Relaxed structures from a DFT study of SiH4 adsorbed on AlN(0001), with NH2 on three in four of the top Al atoms and NH3 on the rest

They can include metastable forms and reference structures, such as a clean host or a free molecule. Learned potentials proposed many of the starting structures, and made any amorphous part.

A slab (Al48H40N60Si), relaxed in r2SCAN+rVV10 with the first 57 atoms held:
149
Lattice="10.7517 0 0 -5.3759 9.3113 0 0 0 29" pbc="T T F"
H 1.787 0.009 5
H -0.886 1.552 5
H 1.786 3.095 5
H 7.163 3.113 5
H 4.49 4.656 5
H 1.787 6.216 5
H 7.163 6.199 5
H -0.885 7.759 5
H 1.787 9.303 5
N 7.169 0.002 6.022
N 4.48 1.552 6.023
N 9.854 1.552 6.022
N 1.793 3.106 6.022
N 7.169 3.103 6.022
N -0.896 4.656 6.023
N 4.478 4.656 6.022
N -3.583 6.209 6.023
N 1.793 6.206 6.022
N -0.897 7.76 6.023
N 4.48 7.759 6.023
N -3.583 9.31 6.023
Al 3.621 0.063 6.587
Al 0.896 1.552 6.617
Al 6.199 1.552 6.587
Al 3.62 3.041 6.587
Al -1.755 3.167 6.587
Al 0.823 4.656 6.587
Al 6.272 4.656 6.617
Al -1.755 6.144 6.587
Al 3.62 6.271 6.587
Al 0.896 7.76 6.617
Al 6.199 7.759 6.587
Al 3.621 9.248 6.587
N 3.584 0 8.482
N 8.96 0 8.482
N 0.896 1.552 8.482
N 6.272 1.552 8.482
N -1.792 3.104 8.482
N 3.584 3.104 8.482
N 0.896 4.656 8.482
N 6.272 4.656 8.482
N -1.792 6.207 8.482
N 3.584 6.207 8.482
N -4.48 7.759 8.482
N 0.896 7.759 8.482
Al 1.792 0 9.07
Al 7.168 0 9.07
Al -0.896 1.552 9.07
Al 4.48 1.552 9.07
Al 1.792 3.104 9.07
Al 7.168 3.104 9.07
Al -0.896 4.656 9.07
Al 4.48 4.656 9.07
Al -3.584 6.207 9.07
Al 1.792 6.207 9.07
Al -0.896 7.759 9.07
Al 4.48 7.759 9.07
N 1.791 0.007 10.946
N 7.162 6.203 10.945
N -0.889 7.757 10.945
N -0.893 1.549 10.951
N 4.481 1.554 10.958
N 1.787 3.103 10.951
N 7.169 3.108 10.952
N -0.895 4.654 10.958
N 4.484 4.652 10.951
N 1.794 6.213 10.951
N 4.478 7.759 10.958
N 1.788 9.31 10.952
Al 8.954 0.003 11.567
Al 0.895 1.554 11.581
Al 6.278 1.556 11.567
Al 3.576 3.107 11.566
Al 8.96 3.097 11.567
Al 0.903 4.662 11.567
Al 6.271 4.654 11.583
Al -1.798 6.212 11.553
Al 3.585 6.199 11.567
Al -4.474 7.762 11.552
Al 0.898 7.759 11.582
Al -1.792 9.304 11.551
N -1.805 6.212 13.428
N -4.47 7.768 13.427
N -1.788 9.299 13.426
N 0.895 1.555 13.459
N 6.275 1.564 13.451
N -1.783 3.096 13.452
N 3.564 3.099 13.451
N 0.902 4.675 13.451
N 6.271 4.655 13.462
N 3.598 6.193 13.453
N 0.898 7.759 13.461
N 3.573 9.308 13.452
Al 4.474 1.545 13.968
Al -0.9 4.665 13.97
Al 4.49 7.758 13.971
Al 1.802 0.005 14.056
Al 7.155 0.005 14.089
Al 9.859 1.538 14.089
Al 1.768 3.111 14.084
Al 7.179 3.113 14.09
Al 4.486 4.631 14.086
Al 1.81 6.225 14.085
Al 7.16 6.214 14.064
Al -0.897 7.749 14.063
N 1.867 0.089 15.92
N 7.004 0.055 15.933
N 9.891 1.382 15.933
N 4.423 1.461 15.899
N 1.579 3.157 15.925
N 7.298 3.216 15.933
N 4.532 4.439 15.928
N -0.94 4.749 15.901
N 7.04 6.231 15.926
N 1.95 6.359 15.928
N -0.853 7.634 15.923
N 4.577 7.747 15.903
H 1.005 0.544 16.22
H 5.212 0.878 16.207
H 3.522 1.017 16.176
H -1.839 4.359 16.212
H 7.056 5.262 16.241
H -0.869 5.753 16.175
H 5.411 7.185 16.179
H -0.03 8.142 16.245
H 4.685 8.718 16.219
H 4.515 2.409 16.274
H -0.165 4.19 16.269
H 3.705 7.351 16.265
H 7.178 0.919 16.424
H 9.058 1.096 16.425
H 7.962 2.637 16.424
H 1.789 4.018 16.409
H 3.677 4.175 16.399
H 2.593 5.738 16.399
H -2.925 6.653 16.406
H -1.621 8.089 16.403
H -3.551 8.49 16.364
H -0.353 2.074 16.469
H 1.876 2.378 16.498
H 6.444 3.309 16.467
H 5.042 5.089 16.511
H 1.127 6.482 16.504
H 1.972 8.579 16.467
H 2.689 1.721 18.649
H -2.229 8.648 18.694
H 0.849 0.138 18.785
Si 2.25 0.41 19.184
H 2.326 0.459 20.666

A slab (Al48H40N60Si), relaxed in r2SCAN+rVV10 with the first 57 atoms held:
149
Lattice="10.7517 0 0 -5.3759 9.3113 0 0 0 29" pbc="T T F"
H 1.787 0.009 5
H -0.886 1.552 5
H 1.786 3.095 5
H 7.163 3.113 5
H 4.49 4.656 5
H 1.787 6.216 5
H 7.163 6.199 5
H -0.885 7.759 5
H 1.787 9.303 5
N 7.169 0.002 6.022
N 4.48 1.552 6.023
N 9.854 1.552 6.022
N 1.793 3.106 6.022
N 7.169 3.103 6.022
N -0.896 4.656 6.023
N 4.478 4.656 6.022
N -3.583 6.209 6.023
N 1.793 6.206 6.022
N -0.897 7.76 6.023
N 4.48 7.759 6.023
N -3.583 9.31 6.023
Al 3.621 0.063 6.587
Al 0.896 1.552 6.617
Al 6.199 1.552 6.587
Al 3.62 3.041 6.587
Al -1.755 3.167 6.587
Al 0.823 4.656 6.587
Al 6.272 4.656 6.617
Al -1.755 6.144 6.587
Al 3.62 6.271 6.587
Al 0.896 7.76 6.617
Al 6.199 7.759 6.587
Al 3.621 9.248 6.587
N 3.584 0 8.482
N 8.96 0 8.482
N 0.896 1.552 8.482
N 6.272 1.552 8.482
N -1.792 3.104 8.482
N 3.584 3.104 8.482
N 0.896 4.656 8.482
N 6.272 4.656 8.482
N -1.792 6.207 8.482
N 3.584 6.207 8.482
N -4.48 7.759 8.482
N 0.896 7.759 8.482
Al 1.792 0 9.07
Al 7.168 0 9.07
Al -0.896 1.552 9.07
Al 4.48 1.552 9.07
Al 1.792 3.104 9.07
Al 7.168 3.104 9.07
Al -0.896 4.656 9.07
Al 4.48 4.656 9.07
Al -3.584 6.207 9.07
Al 1.792 6.207 9.07
Al -0.896 7.759 9.07
Al 4.48 7.759 9.07
N 1.791 0.007 10.945
N 7.162 6.203 10.945
N -0.889 7.756 10.945
N -0.893 1.549 10.951
N 4.481 1.554 10.957
N 1.787 3.103 10.951
N 7.169 3.108 10.952
N -0.894 4.654 10.958
N 4.484 4.652 10.951
N 1.794 6.212 10.951
N 4.478 7.759 10.958
N 1.788 9.31 10.952
Al 8.954 0.003 11.567
Al 0.895 1.554 11.581
Al 6.278 1.556 11.567
Al 3.576 3.107 11.566
Al 8.96 3.097 11.567
Al 0.903 4.662 11.567
Al 6.271 4.654 11.583
Al -1.798 6.211 11.553
Al 3.585 6.199 11.567
Al -4.474 7.762 11.553
Al 0.898 7.759 11.582
Al -1.792 9.304 11.551
N -1.805 6.212 13.428
N -4.47 7.768 13.428
N -1.788 9.298 13.426
N 0.895 1.554 13.459
N 6.275 1.564 13.451
N -1.783 3.095 13.452
N 3.564 3.099 13.451
N 0.902 4.675 13.452
N 6.271 4.655 13.462
N 3.598 6.192 13.453
N 0.898 7.759 13.461
N 3.573 9.308 13.452
Al 4.475 1.544 13.968
Al -0.9 4.665 13.97
Al 4.489 7.758 13.97
Al 1.802 0.005 14.056
Al 7.155 0.005 14.089
Al 9.859 1.538 14.089
Al 1.768 3.111 14.083
Al 7.179 3.113 14.09
Al 4.486 4.631 14.086
Al 1.81 6.224 14.085
Al 7.16 6.213 14.065
Al -0.897 7.749 14.063
N 1.867 0.089 15.92
N 7.005 0.054 15.933
N 9.891 1.381 15.933
N 4.423 1.46 15.899
N 1.578 3.158 15.925
N 7.298 3.215 15.933
N 4.532 4.437 15.928
N -0.941 4.748 15.901
N 7.038 6.23 15.926
N 1.95 6.359 15.928
N -0.852 7.633 15.923
N 4.577 7.746 15.903
H 1.005 0.545 16.219
H 5.213 0.877 16.206
H 3.523 1.017 16.175
H -1.84 4.359 16.212
H 7.055 5.261 16.241
H -0.871 5.752 16.174
H 5.41 7.183 16.179
H -0.029 8.14 16.246
H 4.685 8.717 16.22
H 4.516 2.408 16.274
H -0.167 4.19 16.27
H 3.704 7.351 16.265
H 7.18 0.916 16.427
H 9.059 1.093 16.426
H 7.962 2.635 16.423
H 1.786 4.022 16.405
H 3.676 4.174 16.397
H 2.594 5.738 16.398
H -2.927 6.653 16.407
H -1.62 8.087 16.404
H -3.551 8.49 16.363
H -0.352 2.072 16.469
H 1.878 2.383 16.501
H 6.443 3.307 16.467
H 5.041 5.087 16.511
H 1.128 6.48 16.504
H 1.971 8.576 16.465
H 2.689 1.748 18.596
H -2.208 8.681 18.687
H 0.866 0.155 18.804
Si 2.271 0.446 19.169
H 2.374 0.53 20.648

A slab (Al48H40N60Si), relaxed in r2SCAN+rVV10 with the first 57 atoms held:
149
Lattice="10.7517 0 0 -5.3759 9.3113 0 0 0 29" pbc="T T F"
H 1.787 0.009 5
H -0.886 1.552 5
H 1.786 3.095 5
H 7.163 3.113 5
H 4.49 4.656 5
H 1.787 6.216 5
H 7.163 6.199 5
H -0.885 7.759 5
H 1.787 9.303 5
N 7.169 0.002 6.022
N 4.48 1.552 6.023
N 9.854 1.552 6.022
N 1.793 3.106 6.022
N 7.169 3.103 6.022
N -0.896 4.656 6.023
N 4.478 4.656 6.022
N -3.583 6.209 6.023
N 1.793 6.206 6.022
N -0.897 7.76 6.023
N 4.48 7.759 6.023
N -3.583 9.31 6.023
Al 3.621 0.063 6.587
Al 0.896 1.552 6.617
Al 6.199 1.552 6.587
Al 3.62 3.041 6.587
Al -1.755 3.167 6.587
Al 0.823 4.656 6.587
Al 6.272 4.656 6.617
Al -1.755 6.144 6.587
Al 3.62 6.271 6.587
Al 0.896 7.76 6.617
Al 6.199 7.759 6.587
Al 3.621 9.248 6.587
N 3.584 0 8.482
N 8.96 0 8.482
N 0.896 1.552 8.482
N 6.272 1.552 8.482
N -1.792 3.104 8.482
N 3.584 3.104 8.482
N 0.896 4.656 8.482
N 6.272 4.656 8.482
N -1.792 6.207 8.482
N 3.584 6.207 8.482
N -4.48 7.759 8.482
N 0.896 7.759 8.482
Al 1.792 0 9.07
Al 7.168 0 9.07
Al -0.896 1.552 9.07
Al 4.48 1.552 9.07
Al 1.792 3.104 9.07
Al 7.168 3.104 9.07
Al -0.896 4.656 9.07
Al 4.48 4.656 9.07
Al -3.584 6.207 9.07
Al 1.792 6.207 9.07
Al -0.896 7.759 9.07
Al 4.48 7.759 9.07
N 1.791 0.005 10.948
N -0.889 1.552 10.947
N 7.165 3.11 10.947
N 7.164 6.204 10.948
N -0.891 7.757 10.948
N 1.789 9.306 10.947
N 4.478 1.553 10.957
N 1.79 3.103 10.954
N -0.894 4.657 10.957
N 4.482 4.654 10.954
N 1.793 6.21 10.954
N 4.48 7.757 10.957
Al 8.957 0.004 11.554
Al 0.898 1.553 11.581
Al 6.277 1.552 11.555
Al 3.58 3.107 11.571
Al 8.957 3.1 11.555
Al 0.901 4.658 11.572
Al 6.27 4.657 11.584
Al -1.797 6.212 11.56
Al 3.583 6.202 11.571
Al -4.473 7.761 11.559
Al 0.896 7.757 11.583
Al -1.793 9.304 11.559
N 8.957 0.006 13.429
N 6.279 1.551 13.431
N 8.955 3.099 13.431
N -1.803 6.211 13.439
N -4.471 7.767 13.437
N -1.789 9.3 13.437
N 0.9 1.554 13.461
N 3.577 3.1 13.461
N 0.896 4.663 13.461
N 6.269 4.657 13.464
N 3.591 6.204 13.461
N 0.897 7.755 13.463
Al 4.488 1.541 13.976
Al -0.909 4.654 13.978
Al 4.485 7.771 13.976
Al 1.8 0.007 14.07
Al 7.169 0.002 14.069
Al 9.854 1.55 14.062
Al 1.781 3.106 14.092
Al 7.169 3.101 14.07
Al 4.484 4.645 14.092
Al 1.8 6.216 14.092
Al 7.157 6.211 14.074
Al -0.893 7.749 14.073
N 7.105 0.004 15.927
N 1.88 0.087 15.93
N -0.872 1.51 15.924
N 4.527 1.455 15.913
N 1.649 3.148 15.939
N 7.2 3.156 15.931
N 4.511 4.511 15.939
N -1.005 4.671 15.915
N 7.047 6.246 15.935
N 1.902 6.308 15.939
N -0.869 7.642 15.934
N 4.538 7.853 15.912
H 5.373 0.917 16.189
H 3.662 0.982 16.226
H -0.071 2.077 16.21
H 6.316 3.572 16.23
H -1.893 4.21 16.195
H -0.983 5.659 16.224
H 5.381 7.342 16.229
H 1.817 8.346 16.234
H 4.579 8.852 16.188
H 1.094 0.591 16.326
H 9.091 1.986 16.348
H 4.589 2.399 16.298
H -0.22 4.148 16.307
H 7.016 5.313 16.333
H 3.689 7.435 16.298
H -0.045 8.083 16.328
H 7.879 0.468 16.387
H 7.201 2.253 16.39
H 1.768 4.04 16.396
H 3.676 4.172 16.396
H 2.61 5.754 16.398
H -2.898 6.665 16.386
H -1.634 8.133 16.383
H -3.544 8.496 16.388
H 2.028 2.418 16.526
H 4.954 5.206 16.524
H 1.079 6.353 16.525
H 0.384 0.234 18.626
H 8.709 0.341 18.636
H -0.736 2.382 18.833
Si 9.954 0.941 19.173
H 9.954 0.799 20.651

A slab (Al48H40N60Si), relaxed in r2SCAN+rVV10 with the first 57 atoms held:
149
Lattice="10.7517 0 0 -5.3759 9.3113 0 0 0 29" pbc="T T F"
H 1.787 0.009 5
H -0.886 1.552 5
H 1.786 3.095 5
H 7.163 3.113 5
H 4.49 4.656 5
H 1.787 6.216 5
H 7.163 6.199 5
H -0.885 7.759 5
H 1.787 9.303 5
N 7.169 0.002 6.022
N 4.48 1.552 6.023
N 9.854 1.552 6.022
N 1.793 3.106 6.022
N 7.169 3.103 6.022
N -0.896 4.656 6.023
N 4.478 4.656 6.022
N -3.583 6.209 6.023
N 1.793 6.206 6.022
N -0.897 7.76 6.023
N 4.48 7.759 6.023
N -3.583 9.31 6.023
Al 3.621 0.063 6.587
Al 0.896 1.552 6.617
Al 6.199 1.552 6.587
Al 3.62 3.041 6.587
Al -1.755 3.167 6.587
Al 0.823 4.656 6.587
Al 6.272 4.656 6.617
Al -1.755 6.144 6.587
Al 3.62 6.271 6.587
Al 0.896 7.76 6.617
Al 6.199 7.759 6.587
Al 3.621 9.248 6.587
N 3.584 0 8.482
N 8.96 0 8.482
N 0.896 1.552 8.482
N 6.272 1.552 8.482
N -1.792 3.104 8.482
N 3.584 3.104 8.482
N 0.896 4.656 8.482
N 6.272 4.656 8.482
N -1.792 6.207 8.482
N 3.584 6.207 8.482
N -4.48 7.759 8.482
N 0.896 7.759 8.482
Al 1.792 0 9.07
Al 7.168 0 9.07
Al -0.896 1.552 9.07
Al 4.48 1.552 9.07
Al 1.792 3.104 9.07
Al 7.168 3.104 9.07
Al -0.896 4.656 9.07
Al 4.48 4.656 9.07
Al -3.584 6.207 9.07
Al 1.792 6.207 9.07
Al -0.896 7.759 9.07
Al 4.48 7.759 9.07
N 1.791 0.005 10.948
N -0.889 1.552 10.947
N 7.165 3.11 10.947
N 7.163 6.204 10.948
N -0.891 7.758 10.947
N 1.789 9.306 10.947
N 4.478 1.553 10.956
N 1.79 3.103 10.954
N -0.894 4.657 10.957
N 4.482 4.654 10.954
N 1.793 6.21 10.954
N 4.48 7.757 10.957
Al 8.958 0.004 11.555
Al 0.898 1.553 11.583
Al 6.277 1.552 11.554
Al 3.58 3.107 11.571
Al 8.957 3.099 11.555
Al 0.901 4.658 11.572
Al 6.27 4.657 11.583
Al -1.798 6.212 11.559
Al 3.584 6.202 11.572
Al -4.473 7.762 11.56
Al 0.896 7.757 11.581
Al -1.793 9.305 11.559
N 8.958 0.006 13.431
N 6.278 1.551 13.429
N 8.956 3.098 13.431
N -1.803 6.211 13.437
N -4.471 7.768 13.439
N -1.789 9.3 13.437
N 0.899 1.554 13.464
N 3.577 3.1 13.461
N 0.896 4.664 13.461
N 6.268 4.657 13.463
N 3.591 6.204 13.462
N 0.896 7.755 13.46
Al 4.488 1.542 13.975
Al -0.909 4.654 13.976
Al 4.485 7.771 13.978
Al 1.8 0.008 14.074
Al 7.168 0.002 14.062
Al 9.853 1.552 14.07
Al 1.781 3.106 14.092
Al 7.169 3.102 14.069
Al 4.484 4.645 14.093
Al 1.799 6.216 14.092
Al 7.158 6.21 14.073
Al -0.893 7.749 14.07
N 7.122 0.001 15.924
N 1.886 0.085 15.935
N -0.866 1.499 15.931
N 4.531 1.455 15.912
N 1.652 3.15 15.939
N 7.204 3.155 15.928
N 4.513 4.51 15.939
N -1.003 4.663 15.913
N 7.054 6.243 15.934
N 1.903 6.31 15.94
N -0.863 7.64 15.93
N 4.548 7.847 15.916
H 5.376 0.921 16.19
H 3.667 0.981 16.228
H -0.063 2.055 16.229
H 6.32 3.563 16.235
H -1.891 4.199 16.189
H -0.98 5.648 16.227
H 5.393 7.333 16.224
H 1.837 8.336 16.211
H 4.593 8.846 16.195
H 7.932 0.445 16.344
H 1.093 0.578 16.332
H 4.592 2.4 16.297
H -0.216 4.137 16.297
H 7.024 5.309 16.329
H 3.704 7.428 16.308
H -0.033 8.068 16.326
H 9.104 1.951 16.39
H 7.217 2.251 16.386
H 1.777 4.043 16.395
H 3.679 4.175 16.4
H 2.617 5.759 16.395
H -2.889 6.66 16.382
H -1.62 8.134 16.389
H -3.53 8.489 16.385
H 2.032 2.419 16.524
H 4.964 5.2 16.524
H 1.082 6.346 16.528
H 6.561 1.562 18.644
H 0.194 8.655 18.656
H 2.608 8.908 18.802
Si 6.675 0.183 19.175
H 6.581 0.234 20.656
